Relaxed point defects in AlGeO3 (P-31m)

Each is one defect in a periodic cell, named by the atoms that it adds and removes. Nearby atoms may have rearranged, and its site needn't be the most stable one. Unless it was free, the lattice is the bulk crystal's, which may come from another functional.

Al in place of one Ge atom (Al17Ge15O48, charge -3), loosely relaxed in r2SCAN:
80
Lattice="-4.8216 -8.3513 0 -9.6432 0 0 0 0 -11.5696" pbc="T T T"
Al -12.103 -6.972 -11.506
Al -7.135 -6.967 -11.509
Al -9.675 -5.603 -11.516
Al -4.857 -2.753 -11.518
Al -7.285 -1.383 -11.51
Al -2.316 -1.384 -11.507
O -5.54 -6.781 -10.636
O -3.278 -5.552 -10.603
O -10.379 -4.164 -10.568
O -5.559 -4.192 -10.57
O -8.102 -2.805 -10.607
O -10.364 -1.572 -10.635
O -8.126 -0.001 -10.614
O -8.057 -5.623 -10.524
O -3.237 -2.731 -10.524
O -7.345 -8.348 -10.366
O -10.654 -6.726 -10.446
O -5.841 -1.635 -10.449
Ge -4.759 -0.008 -10.096
Al -0.21 -0.002 -10.066
Ge -12.034 -4.184 -9.906
Ge -7.213 -4.17 -9.906
Ge -4.888 -8.347 -7.583
Ge -9.712 -8.345 -7.547
Ge -7.266 -4.163 -7.479
Ge -2.444 -4.184 -7.478
O -4.045 -6.918 -6.761
O -11.263 -5.623 -6.786
O -6.446 -5.612 -6.802
O -8.942 -4.172 -6.818
O -4.12 -4.174 -6.819
O -6.442 -2.724 -6.789
O -1.625 -2.734 -6.805
O -8.868 -1.427 -6.76
O -11.362 -8.349 -6.708
O -6.522 -8.349 -6.724
O -8.855 -6.907 -6.729
O -4.035 -1.436 -6.732
Al -12.111 -6.974 -5.757
Al -7.285 -6.97 -5.758
Al -9.679 -5.582 -5.762
Al -4.864 -5.58 -5.783
Al -9.685 -2.765 -5.783
Al -4.858 -2.763 -5.764
Al -7.29 -1.372 -5.758
Al -2.464 -1.376 -5.76
O -12.838 -8.349 -4.685
O -8.012 -8.349 -4.659
O -10.534 -6.885 -4.666
O -5.715 -6.877 -4.698
O -8.105 -5.607 -4.716
O -3.294 -5.618 -4.731
O -10.412 -4.173 -4.744
O -5.59 -4.172 -4.745
O -8.115 -2.728 -4.732
O -3.283 -2.74 -4.717
O -5.713 -1.463 -4.667
O -0.894 -1.469 -4.699
Ge -4.881 -8.35 -4.076
Ge -7.26 -4.162 -4.079
Ge -2.438 -4.185 -4.078
Ge -9.695 -8.35 -4.033
Ge -12.061 -4.196 -1.697
Ge -7.24 -4.158 -1.697
Ge -9.593 -0.001 -1.724
Ge -4.81 -0.001 -1.588
O -13.585 -6.859 -1.161
O -8.765 -1.496 -1.162
O -11.215 -5.641 -1.086
O -6.401 -5.613 -1.11
O -8.926 -4.226 -1.089
O -4.103 -4.131 -1.088
O -11.223 -2.742 -1.107
O -6.394 -2.714 -1.089
O -1.623 -0.001 -1.117
O -6.487 -0.002 -0.98
O -8.77 -6.921 -0.947
O -3.95 -1.435 -0.948
Al -4.813 -5.535 -0.089
Al -9.636 -2.82 -0.088

Al in place of one Ge atom (Al17Ge15O48, charge +2, atomic moments summing to 0.8 μB), loosely relaxed in r2SCAN:
80
Lattice="-4.8216 -8.3513 0 -9.6432 0 0 0 0 -11.5696" pbc="T T T"
Al -12.07 -6.949 -11.545
Al -4.879 -5.598 -11.47
Al -9.689 -5.545 -11.55
Al -9.7 -2.751 -11.47
Al -4.867 -2.806 -11.549
Al -7.247 -1.4 -11.543
O -12.765 -8.349 -10.513
O -10.502 -6.926 -10.489
O -5.796 -6.899 -10.524
O -8.126 -5.616 -10.528
O -3.279 -5.63 -10.498
O -10.429 -4.177 -10.506
O -5.608 -4.173 -10.505
O -8.101 -2.719 -10.498
O -3.304 -2.734 -10.528
O -0.975 -1.452 -10.523
O -5.679 -1.424 -10.491
O -7.906 -8.35 -10.413
Ge -7.282 -4.175 -9.875
Ge -2.46 -4.175 -9.874
Ge -4.838 0 -9.834
Al -1.335 0.001 -9.647
O -6.18 -8.349 -7.87
Ge -12.031 -4.176 -7.493
Ge -7.211 -4.172 -7.492
Ge -4.78 -0.001 -7.448
Ge -14.329 -8.341 -6.985
O -13.486 -6.822 -6.948
O -8.677 -1.517 -6.936
O -8.754 -6.902 -6.801
O -11.17 -5.595 -6.8
O -6.397 -5.627 -6.809
O -8.868 -4.192 -6.795
O -4.047 -4.156 -6.799
O -6.35 -2.753 -6.801
O -1.577 -2.724 -6.8
O -3.932 -1.449 -6.795
O -6.435 0 -6.787
Al -11.975 -6.932 -5.787
Al -4.784 -5.538 -5.846
Al -9.608 -2.813 -5.836
Al -7.156 -1.417 -5.786
Al -7.3 -6.819 -5.701
Al -9.636 -5.533 -5.746
Al -4.815 -2.817 -5.746
Al -2.478 -1.536 -5.689
O -5.586 -7.096 -5.092
O -0.772 -1.281 -5.055
O -8.006 0.001 -4.854
O -7.893 -8.35 -4.806
O -10.434 -6.899 -4.725
O -12.895 -5.666 -4.746
O -8.072 -5.585 -4.658
O -5.562 -4.222 -4.725
O -10.383 -4.135 -4.719
O -3.256 -2.772 -4.654
O -8.07 -2.687 -4.744
O -5.614 -1.452 -4.723
Ge -4.769 0 -4.083
Ge -12.047 -4.244 -4.037
Ge -7.225 -4.111 -4.041
Ge -9.602 -0.005 -4.03
Ge -9.682 -8.35 -1.676
Ge -2.46 -4.213 -1.656
Ge -7.281 -4.136 -1.655
Ge -4.88 -8.349 -1.553
O -6.593 -8.35 -1.091
O -6.422 -5.597 -1.07
O -1.6 -2.753 -1.07
O -6.529 0.001 -1.06
O -8.862 -6.912 -0.998
O -4.027 -6.919 -0.969
O -11.244 -5.641 -1.013
O -4.124 -4.201 -1.007
O -8.946 -4.148 -1.007
O -6.422 -2.709 -1.013
O -8.848 -1.427 -0.965
O -4.039 -1.437 -0.999
Al -7.277 -6.883 -0.077
Al -2.455 -1.466 -0.077

Al in place of one O atom (Al17Ge16O47, charge +1), loosely relaxed in r2SCAN:
80
Lattice="-4.8216 -8.3513 0 -9.6432 0 0 0 0 -11.5696" pbc="T T T"
Al -7.2 -6.967 -11.544
Al -2.392 -1.374 -11.539
O -10.486 -6.906 -10.691
O -12.848 -5.61 -10.67
O -5.614 -6.906 -10.552
O -8.069 -5.615 -10.563
O -10.371 -4.192 -10.577
O -5.556 -4.164 -10.56
O -8.045 -2.702 -10.585
O -10.475 -1.457 -10.553
O -5.722 -1.422 -10.58
O -8.005 -8.336 -10.543
O -3.258 -2.728 -10.541
Ge -9.345 -0.009 -10.097
Ge -9.692 -8.33 -9.932
Ge -12.039 -4.176 -9.937
Ge -7.23 -4.167 -9.914
Al -12.144 -7.088 -8.131
Ge -0.122 -0.14 -7.631
Ge -7.259 -4.207 -7.502
Ge -2.451 -4.155 -7.518
Ge -4.776 -0.052 -7.518
O -11.322 -5.717 -6.859
O -6.407 -5.66 -6.862
O -8.941 -4.232 -6.857
O -11.334 -8.316 -6.822
O -13.568 -6.997 -6.83
O -8.838 -6.94 -6.835
O -4.107 -4.216 -6.848
O -1.597 -2.753 -6.843
O -6.437 -2.745 -6.846
O -8.849 -1.477 -6.795
O -4.009 -1.504 -6.846
O -1.724 -0.049 -6.813
Al -7.244 -6.994 -5.813
Al -9.653 -5.617 -5.796
Al -4.845 -5.597 -5.812
Al -9.667 -2.83 -5.806
Al -4.866 -2.815 -5.808
Al -7.29 -1.442 -5.782
Al -2.439 -1.427 -5.786
Al -12.094 -7 -5.519
O -5.658 -6.948 -4.801
O -8.084 -5.668 -4.776
O -10.44 -4.235 -4.819
O -5.587 -4.207 -4.784
O -8.105 -2.786 -4.758
O -3.295 -2.749 -4.777
O -5.691 -1.457 -4.789
O -3.168 -0.032 -4.758
O -10.48 -6.926 -4.703
O -3.3 -5.63 -4.704
O -0.882 -1.52 -4.733
O -8 -0.072 -4.675
Ge -7.251 -4.224 -4.12
Ge -2.439 -4.162 -4.102
Ge -4.822 -0.054 -4.087
Ge -0.07 -0.059 -4.103
Ge -7.221 -4.213 -1.733
Ge -2.418 -4.115 -1.734
Ge -4.795 -0.001 -1.691
Ge -0.036 -0.004 -1.721
O -11.163 -5.574 -1.187
O -6.508 -8.35 -1.051
O -13.616 -6.921 -1.085
O -8.776 -6.894 -1.095
O -6.387 -5.64 -1.064
O -4.084 -4.174 -1.082
O -8.883 -4.145 -1.073
O -6.359 -2.755 -1.126
O -1.576 -2.702 -1.062
O -8.8 -1.432 -1.068
O -6.525 -0.005 -1.082
O -3.983 -1.445 -1.033
Al -11.998 -6.856 -0.215
Al -7.203 -1.472 -0.155
Al -9.604 -5.545 -0.081
Al -4.834 -5.574 -0.024
Al -9.656 -2.764 -0.007
Al -4.81 -2.792 -0.029

Al in place of one O atom (Al17Ge16O47, charge +3), loosely relaxed in r2SCAN:
80
Lattice="-4.8216 -8.3513 0 -9.6432 0 0 0 0 -11.5696" pbc="T T T"
Al -7.266 -6.991 -11.533
Al -12.046 -6.947 -11.512
Al -4.916 -5.634 -11.501
O -8.134 -5.619 -10.556
O -10.353 -4.177 -10.568
O -8.06 -2.729 -10.622
O -3.259 -2.71 -10.577
O -5.705 -1.571 -10.563
O -0.857 -1.461 -10.606
O -3.217 -0.042 -10.586
O -5.72 -6.941 -10.496
O -5.58 -4.215 -10.54
O -12.792 -5.738 -10.124
O -10.903 -7.226 -9.973
Ge -9.486 -0.043 -10.021
Ge -7.26 -4.179 -9.901
Ge -2.351 -4.055 -9.885
Ge -4.807 -0.229 -9.83
Al -12.061 -6.884 -8.497
Ge -0.167 -0.157 -7.625
Ge -7.248 -4.169 -7.513
Ge -2.447 -4 -7.522
Ge -4.683 -0.066 -7.492
O -11.336 -8.209 -7.175
O -13.508 -6.96 -7.199
O -11.332 -5.679 -7.207
O -8.788 -6.913 -6.875
O -6.394 -5.624 -6.887
O -8.923 -4.192 -6.858
O -4.101 -4.14 -6.885
O -6.414 -2.709 -6.868
O -1.573 -2.676 -6.778
O -8.847 -1.467 -6.828
O -3.949 -1.49 -6.767
O -1.721 -0.033 -6.761
Al -4.831 -5.537 -5.903
Al -12.071 -6.979 -5.801
Al -7.212 -6.961 -5.809
Al -9.591 -5.587 -5.845
Al -9.649 -2.8 -5.778
Al -4.848 -2.779 -5.788
Al -7.294 -1.435 -5.843
Al -2.412 -1.391 -5.671
O -12.797 -8.347 -4.86
O -10.497 -6.912 -4.89
O -5.576 -6.907 -4.88
O -12.888 -5.633 -4.908
O -10.447 -4.253 -4.868
O -5.701 -1.369 -4.869
O -8.061 -5.646 -4.786
O -5.558 -4.18 -4.799
O -8.08 -2.751 -4.76
O -7.987 -8.326 -4.702
O -3.275 -2.754 -4.704
O -10.468 -1.47 -4.679
Ge -14.449 -8.34 -4.131
Ge -9.677 -8.329 -4.118
Ge -12.079 -4.222 -4.129
Ge -7.223 -4.199 -4.149
Ge -7.204 -4.244 -1.775
Ge -4.831 -8.311 -1.702
Ge -12.054 -4.232 -1.696
Ge -4.857 -0.021 -1.683
O -6.331 -2.802 -1.154
O -6.514 -8.343 -1.086
O -8.891 -4.123 -1.149
O -11.228 -2.764 -1.099
O -4.013 -1.483 -1.09
O -6.428 -5.677 -1.047
O -8.778 -1.393 -1.049
O -11.321 -8.35 -0.876
O -13.611 -6.94 -0.879
O -8.912 -6.93 -0.945
O -11.22 -5.653 -0.907
O -4.019 -4.306 -0.916
Al -7.173 -1.553 -0.162
Al -9.566 -5.433 -0.127
Al -9.653 -2.739 -0.06
Al -2.411 -1.396 -0.075
Al -4.806 -2.861 -0.038

Al in place of one O atom (Al17Ge16O47, charge +5), loosely relaxed in r2SCAN:
80
Lattice="-4.8216 -8.3513 0 -9.6432 0 0 0 0 -11.5696" pbc="T T T"
Al -7.122 -1.423 -11.544
Al -9.671 -2.694 -11.434
O -10.445 -6.773 -10.589
O -5.742 -6.813 -10.624
O -12.828 -5.639 -10.604
O -8.047 -5.623 -10.611
O -5.513 -4.152 -10.568
O -3.274 -2.739 -10.565
O -10.368 -4.118 -10.53
O -7.825 -8.283 -10.386
O -0.974 -1.449 -10.449
O -7.923 -2.58 -10.099
O -6.154 -0.997 -9.96
Ge -7.15 -4.296 -9.865
Ge -12.047 -4.174 -9.878
Ge -9.597 -8.068 -9.761
Ge -5.96 -8.244 -9.643
Al -7.17 -1.541 -8.471
Ge -4.958 -8.254 -7.473
Ge -7.271 -4.401 -7.507
Ge -12.053 -4.21 -7.5
Ge -9.503 -8.32 -7.436
O -8.681 -1.37 -7.315
O -6.509 -2.716 -7.18
O -6.499 -0.191 -7.159
O -3.996 -6.896 -6.894
O -11.222 -5.677 -6.859
O -8.917 -4.242 -6.864
O -4.088 -4.196 -6.853
O -3.952 -1.475 -6.859
O -8.746 -6.893 -6.754
O -6.385 -5.734 -6.786
O -11.201 -2.76 -6.85
O -1.735 -0.02 -6.738
Al -12.099 -6.941 -5.833
Al -9.66 -5.614 -5.772
Al -4.824 -5.573 -5.778
Al -9.677 -2.9 -5.824
Al -4.757 -2.808 -5.834
Al -7.221 -1.413 -5.779
Al -2.39 -1.441 -5.757
Al -7.228 -6.99 -5.629
O -10.513 -7.033 -4.871
O -5.626 -4.137 -4.879
O -8.071 -2.741 -4.91
O -10.377 -1.47 -4.865
O -5.661 -1.485 -4.865
O -7.99 -0.038 -4.902
O -3.261 -5.648 -4.759
O -10.379 -4.236 -4.76
O -3.241 -2.749 -4.759
O -5.618 -6.934 -4.694
O -8.088 -5.631 -4.683
O -3.153 -0.064 -4.674
Ge -12.054 -4.203 -4.138
Ge -7.25 -4.154 -4.139
Ge -4.845 -0.064 -4.117
Ge -9.605 -0.048 -4.094
Ge -11.963 -4.089 -1.79
Ge -9.68 -8.306 -1.687
Ge -7.191 -4.081 -1.721
Ge -9.608 -0.024 -1.632
O -11.08 -5.521 -1.17
O -6.496 -8.348 -1.065
O -8.81 -6.865 -1.087
O -6.334 -5.544 -1.147
O -3.997 -4.212 -1.137
O -11.172 -2.653 -1.068
O -13.573 -6.948 -0.977
O -6.323 -2.676 -0.951
O -11.315 -8.323 -0.893
O -8.774 -3.988 -0.894
O -4.104 -1.33 -0.805
O -8.764 -1.304 -0.666
Al -7.21 -6.856 -0.224
Al -11.933 -6.747 -0.197
Al -4.7 -2.928 -0.122
Al -2.433 -1.409 -0.052
Al -4.77 -5.582 -0.041
Al -9.586 -5.442 -0.044

Al in place of one O atom (Al17Ge16O47, charge -1), loosely relaxed in r2SCAN:
80
Lattice="-4.8216 -8.3513 0 -9.6432 0 0 0 0 -11.5696" pbc="T T T"
Al -2.494 -1.39 -11.567
Al -7.328 -7.017 -11.538
Al -4.926 -5.617 -11.546
O -5.749 -1.493 -10.81
O -10.633 -6.94 -10.65
O -8.112 -2.76 -10.661
O -3.387 -0.045 -10.731
O -3.311 -5.655 -10.559
O -10.454 -4.206 -10.567
O -5.636 -4.18 -10.59
O -3.33 -2.77 -10.581
O -5.764 -6.922 -10.531
O -8.165 -5.633 -10.54
O -0.903 -1.466 -10.541
Ge -9.439 -0.019 -10.054
Ge -7.298 -4.186 -9.92
Ge -2.478 -4.194 -9.901
Ge -5.082 -0.072 -9.816
Al -6.879 -1.018 -8.101
Ge -8.218 -8.29 -7.92
Ge -4.811 -8.307 -7.539
Ge -7.215 -4.167 -7.496
Ge -12.018 -4.124 -7.47
O -11.194 -5.596 -6.854
O -6.399 -2.606 -6.921
O -8.645 -6.866 -6.764
O -3.999 -6.87 -6.76
O -6.349 -5.562 -6.798
O -8.864 -4.132 -6.81
O -4.057 -4.105 -6.835
O -11.169 -2.699 -6.782
O -8.794 -1.386 -6.68
O -3.841 -1.378 -6.744
O -6.618 -0.04 -6.671
O -6.401 -8.31 -6.586
Al -12.04 -6.94 -5.798
Al -9.602 -5.594 -5.849
Al -4.781 -5.501 -5.787
Al -4.765 -2.665 -5.826
Al -9.612 -2.767 -5.745
Al -7.196 -6.886 -5.644
Al -2.37 -1.383 -5.636
Al -7.258 -1.287 -5.512
O -10.462 -6.861 -4.764
O -3.219 -5.575 -4.766
O -10.347 -4.174 -4.754
O -5.552 -4.083 -4.807
O -8.067 -5.574 -4.707
O -8.042 -2.708 -4.683
O -3.227 -2.713 -4.693
O -5.627 -1.439 -4.68
O -7.908 -8.307 -4.598
O -5.636 -6.777 -4.636
O -10.449 -1.465 -4.624
O -12.797 -8.26 -4.547
Ge -9.629 -8.296 -4.098
Ge -4.862 -8.288 -4.052
Ge -12.011 -4.161 -4.099
Ge -7.187 -4.163 -4.086
Ge -7.325 -4.288 -1.737
Ge -2.477 -4.147 -1.737
Ge -4.867 -0.017 -1.698
Ge -0.105 -0.007 -1.697
O -6.439 -2.822 -1.217
O -4.026 -1.528 -1.197
O -8.882 -6.877 -1.112
O -11.276 -5.603 -1.129
O -8.989 -4.197 -1.084
O -4.144 -4.243 -1.085
O -1.64 -2.726 -1.057
O -8.88 -1.454 -1.065
O -6.626 -0.012 -1.128
O -1.757 -0.023 -1.063
O -4.059 -6.934 -1.023
O -6.476 -5.688 -1.047
Al -12.095 -6.897 -0.153
Al -7.247 -1.53 -0.241
Al -4.869 -2.824 -0.12
Al -9.719 -5.599 -0.033
Al -9.739 -2.791 -0.008

Al in place of one O atom (Al17Ge16O47, charge +2, atomic moments summing to 0.5 μB), loosely relaxed in r2SCAN:
80
Lattice="-4.8216 -8.3513 0 -9.6432 0 0 0 0 -11.5696" pbc="T T T"
Al -4.814 -5.585 -11.558
Al -7.184 -6.965 -11.546
O -10.501 -6.916 -10.564
O -12.825 -5.635 -10.558
O -10.348 -4.176 -10.558
O -5.532 -4.168 -10.553
O -8.013 -2.703 -10.594
O -3.233 -2.706 -10.556
O -10.445 -1.449 -10.567
O -5.686 -1.444 -10.588
O -5.614 -6.915 -10.534
O -8.049 -5.621 -10.547
O -3.134 -0.002 -10.544
Ge -9.367 -0.014 -10.068
Ge -7.208 -4.166 -9.914
Ge -12.019 -4.138 -9.941
Ge -4.807 -0.021 -9.949
Al -12.182 -7.05 -8.083
Ge -0.192 -0.167 -7.63
Ge -7.275 -4.205 -7.512
Ge -2.481 -4.097 -7.543
Ge -4.762 -0.061 -7.544
O -11.367 -5.727 -6.985
O -11.368 -8.29 -6.94
O -13.588 -6.992 -6.901
O -6.427 -5.658 -6.863
O -8.959 -4.228 -6.87
O -4.125 -4.204 -6.859
O -6.461 -2.739 -6.85
O -8.854 -6.943 -6.849
O -1.617 -2.727 -6.841
O -8.88 -1.474 -6.803
O -4.022 -1.505 -6.845
O -1.766 -0.052 -6.799
Al -7.262 -6.987 -5.807
Al -9.654 -5.613 -5.823
Al -4.873 -5.582 -5.827
Al -9.687 -2.831 -5.806
Al -4.892 -2.81 -5.811
Al -7.321 -1.454 -5.798
Al -2.464 -1.422 -5.756
Al -12.12 -6.995 -5.515
O -10.481 -4.252 -4.868
O -5.658 -6.951 -4.823
O -10.503 -6.925 -4.756
O -8.105 -5.666 -4.778
O -5.607 -4.201 -4.789
O -8.129 -2.786 -4.758
O -3.321 -2.75 -4.767
O -5.718 -1.423 -4.831
O -3.315 -5.625 -4.738
O -0.895 -1.515 -4.723
O -8.02 -0.068 -4.718
O -3.191 -0.022 -4.749
Ge -7.27 -4.223 -4.117
Ge -2.458 -4.165 -4.106
Ge -0.079 -0.055 -4.096
Ge -4.847 -0.039 -4.092
Ge -4.822 -8.344 -1.71
Ge -7.206 -4.231 -1.732
Ge -12.027 -4.134 -1.721
Ge -4.79 -0.002 -1.688
O -6.48 -8.343 -1.06
O -11.148 -5.586 -1.122
O -6.361 -5.648 -1.055
O -8.864 -4.157 -1.06
O -6.326 -2.772 -1.145
O -11.184 -2.709 -1.073
O -8.764 -1.417 -1.052
O -3.962 -1.449 -1.054
O -11.321 -8.35 -1.034
O -13.586 -6.928 -1.03
O -8.788 -6.909 -1.041
O -4.034 -4.203 -1.039
Al -11.978 -6.861 -0.159
Al -7.159 -1.501 -0.17
Al -9.587 -5.543 -0.034
Al -9.621 -2.764 -0.014
Al -4.781 -2.806 -0.04
Al -2.362 -1.376 -0.005

Al in place of one O atom (Al17Ge16O47, charge +4, atomic moments summing to 0.6 μB), loosely relaxed in r2SCAN:
80
Lattice="-4.8216 -8.3513 0 -9.6432 0 0 0 0 -11.5696" pbc="T T T"
Al -7.309 -6.995 -11.55
Al -11.997 -6.919 -11.547
Al -4.923 -5.643 -11.47
O -8.147 -5.611 -10.574
O -10.373 -4.198 -10.58
O -8.071 -2.715 -10.615
O -3.28 -2.729 -10.586
O -5.715 -1.597 -10.586
O -0.934 -1.513 -10.563
O -3.252 -0.054 -10.604
O -5.595 -4.226 -10.542
O -5.791 -6.931 -10.444
O -12.795 -5.768 -10.109
O -10.986 -7.31 -9.977
Ge -7.274 -4.176 -9.895
Ge -2.365 -4.062 -9.874
Ge -0.107 -0.072 -9.922
Ge -4.826 -0.271 -9.823
Al -12.013 -6.841 -8.468
Ge -7.235 -4.158 -7.517
Ge -2.438 -3.974 -7.526
Ge -4.676 -0.06 -7.501
Ge -0.09 -0.115 -7.533
O -11.325 -8.186 -7.171
O -13.491 -6.949 -7.21
O -11.315 -5.65 -7.189
O -8.775 -6.906 -6.894
O -6.374 -5.608 -6.888
O -8.909 -4.178 -6.861
O -4.085 -4.131 -6.88
O -6.399 -2.7 -6.868
O -1.55 -2.655 -6.792
O -8.811 -1.47 -6.849
O -3.928 -1.48 -6.783
O -1.697 -0.014 -6.81
Al -9.58 -5.577 -5.859
Al -4.827 -5.505 -5.877
Al -12.044 -6.965 -5.778
Al -7.202 -6.943 -5.827
Al -9.636 -2.8 -5.778
Al -4.831 -2.764 -5.792
Al -7.269 -1.434 -5.828
Al -2.397 -1.382 -5.686
O -12.788 -8.34 -4.865
O -10.472 -6.898 -4.885
O -5.561 -6.907 -4.897
O -12.881 -5.624 -4.9
O -10.437 -4.243 -4.876
O -5.679 -1.353 -4.878
O -8.05 -5.639 -4.8
O -5.548 -4.16 -4.791
O -8.069 -2.742 -4.758
O -7.961 -8.313 -4.726
O -3.259 -2.736 -4.714
O -10.449 -1.45 -4.7
Ge -7.218 -4.197 -4.153
Ge -14.437 -8.328 -4.131
Ge -9.647 -8.317 -4.133
Ge -12.067 -4.204 -4.14
Ge -7.194 -4.277 -1.796
Ge -4.841 -8.318 -1.681
Ge -12.059 -4.219 -1.709
Ge -4.861 -0.032 -1.699
O -8.878 -4.109 -1.163
O -6.323 -2.833 -1.183
O -11.229 -2.759 -1.097
O -4.029 -1.504 -1.114
O -1.694 -0.003 -1.057
O -8.925 -6.932 -0.962
O -6.418 -5.705 -1.044
O -8.798 -1.374 -0.975
O -11.208 -5.646 -0.948
O -4.013 -4.341 -0.911
O -6.506 -0.012 -0.895
O -13.626 -7.011 -0.743
Al -9.56 -5.42 -0.161
Al -7.155 -1.593 -0.201
Al -4.814 -2.888 -0.053
Al -2.457 -1.415 -0.099
Al -9.661 -2.757 -0.049

Ge in place of one Al atom (Al15Ge17O48, charge +1), loosely relaxed in r2SCAN:
80
Lattice="-4.8216 -8.3513 0 -9.6432 0 0 0 0 -11.5696" pbc="T T T"
O -12.797 -8.345 -10.562
O -8.061 -5.622 -10.562
O -10.381 -4.175 -10.551
O -8.068 -2.727 -10.552
O -3.249 -2.734 -10.564
O -0.836 -1.448 -10.551
O -10.474 -6.902 -10.547
O -5.66 -6.897 -10.544
O -3.249 -5.629 -10.545
O -5.552 -4.174 -10.545
O -5.661 -1.444 -10.547
O -3.15 -0.004 -10.547
Ge -12.039 -4.151 -9.876
Ge -7.259 -4.175 -9.878
Ge -9.629 -0.024 -9.878
Ge -4.82 0 -9.881
Ge -7.233 -4.176 -7.476
Ge -2.412 -4.175 -7.476
Ge -4.822 0 -7.483
Ge 0 0 -7.475
O -8.806 -6.901 -6.844
O -3.984 -6.901 -6.846
O -11.218 -5.625 -6.846
O -6.395 -5.626 -6.845
O -8.907 -4.176 -6.845
O -4.087 -4.176 -6.845
O -6.395 -2.726 -6.846
O -1.574 -2.725 -6.845
O -8.806 -1.45 -6.844
O -3.985 -1.45 -6.844
O -6.497 0 -6.844
O -1.674 0 -6.846
Al -12.052 -6.96 -5.804
Al -7.235 -6.961 -5.804
Al -9.644 -5.57 -5.805
Al -4.822 -5.568 -5.805
Al -9.643 -2.784 -5.805
Al -4.822 -2.781 -5.804
Al -7.231 -1.391 -5.804
Al -2.413 -1.39 -5.804
O -10.48 -6.902 -4.765
O -5.659 -6.901 -4.764
O -8.07 -5.626 -4.763
O -3.249 -5.626 -4.763
O -10.38 -4.176 -4.765
O -5.557 -4.176 -4.763
O -8.07 -2.726 -4.765
O -3.248 -2.727 -4.764
O -0.838 -1.45 -4.764
O -5.659 -1.449 -4.764
O -7.97 0.001 -4.764
O -3.149 0 -4.765
Ge -7.232 -4.176 -4.134
Ge -2.411 -4.176 -4.132
Ge -4.822 0 -4.122
Ge 0 0 -4.133
Ge -9.643 -8.35 -1.73
Ge -12.025 -4.174 -1.732
Ge -7.247 -4.15 -1.731
Ge -0.014 -0.024 -1.732
O -13.624 -6.898 -1.065
O -8.811 -6.901 -1.062
O -6.394 -5.629 -1.064
O -8.905 -4.175 -1.058
O -4.089 -4.175 -1.064
O -1.574 -2.726 -1.059
O -8.806 -1.448 -1.058
O -3.982 -1.444 -1.063
O -6.492 -0.004 -1.062
O -6.489 -8.346 -1.049
O -11.224 -5.622 -1.048
O -6.393 -2.733 -1.049
Al -12.019 -6.978 -0.021
Al -7.264 -6.978 -0.021
Al -9.643 -5.566 -0.02
Ge -4.821 -5.568 -0.02
Al -9.643 -2.783 -0.02
Al -4.822 -2.743 -0.021
Al -7.232 -1.392 -0.02
Al -2.41 -1.391 -0.021

Ge in place of one Al atom (Al15Ge17O48, charge -1), loosely relaxed in r2SCAN:
80
Lattice="-4.8216 -8.3513 0 -9.6432 0 0 0 0 -11.5696" pbc="T T T"
Al -12.143 -6.905 -11.508
Al -7.14 -6.91 -11.509
Al -9.642 -5.589 -11.538
Al -4.824 -2.889 -11.507
Al -9.643 -2.784 -11.483
Al -7.214 -1.38 -11.538
Al -2.43 -1.383 -11.538
O -8.054 -5.587 -10.562
O -3.221 -2.759 -10.563
O -8.01 -0.006 -10.562
O -10.471 -6.909 -10.523
O -10.375 -4.179 -10.513
O -8.068 -2.721 -10.514
O -0.842 -1.451 -10.514
O -5.657 -1.437 -10.523
O -3.158 -0.005 -10.523
O -5.754 -6.935 -10.389
O -12.811 -5.694 -10.384
O -5.538 -4.072 -10.381
Ge -4.855 -8.309 -9.88
Ge -12.072 -4.226 -9.88
Ge -7.18 -4.168 -9.88
Ge -4.821 0 -9.887
Ge -9.644 -8.35 -7.486
Ge -14.46 -8.346 -7.496
Ge -7.232 -4.182 -7.495
Ge -2.418 -4.172 -7.496
O -11.314 -8.348 -6.822
O -13.626 -6.906 -6.804
O -8.806 -6.905 -6.822
O -11.216 -5.617 -6.816
O -6.401 -5.623 -6.803
O -8.898 -4.179 -6.813
O -4.081 -4.171 -6.803
O -6.402 -2.727 -6.817
O -1.582 -2.731 -6.813
O -8.807 -1.439 -6.813
O -3.989 -1.447 -6.822
O -1.669 -0.004 -6.817
Al -12.049 -6.956 -5.789
Al -7.233 -6.964 -5.789
Al -9.64 -5.572 -5.792
Al -4.822 -5.567 -5.797
Al -9.643 -2.783 -5.813
Al -4.827 -2.78 -5.79
Al -7.23 -1.386 -5.792
Al -2.417 -1.391 -5.792
O -5.654 -6.925 -4.757
O -12.874 -5.608 -4.756
O -10.354 -4.174 -4.753
O -5.582 -4.167 -4.757
O -8.083 -2.703 -4.753
O -0.85 -1.472 -4.753
O -12.787 -8.348 -4.734
O -10.477 -6.904 -4.742
O -8.069 -5.629 -4.733
O -3.252 -2.723 -4.734
O -5.658 -1.444 -4.742
O -3.152 -0.001 -4.742
Ge -12.023 -4.162 -4.113
Ge -7.259 -4.155 -4.113
Ge -9.648 -0.033 -4.113
Ge -4.822 0.001 -4.066
Ge -4.822 -5.567 -2.097
Ge -11.918 -4.119 -1.704
Ge -7.349 -4.086 -1.704
Ge -9.661 -0.146 -1.705
Ge -4.821 0 -1.638
O -13.64 -6.998 -1.145
O -6.471 -5.565 -1.141
O -3.995 -4.142 -1.141
O -11.325 -8.331 -1.02
O -6.487 -8.346 -1.026
O -8.784 -6.905 -1.02
O -11.225 -5.621 -1.025
O -8.985 -4.167 -1.043
O -11.169 -2.662 -1.043
O -6.394 -2.737 -1.025
O -8.774 -1.524 -1.043
O -3.998 -1.468 -1.02
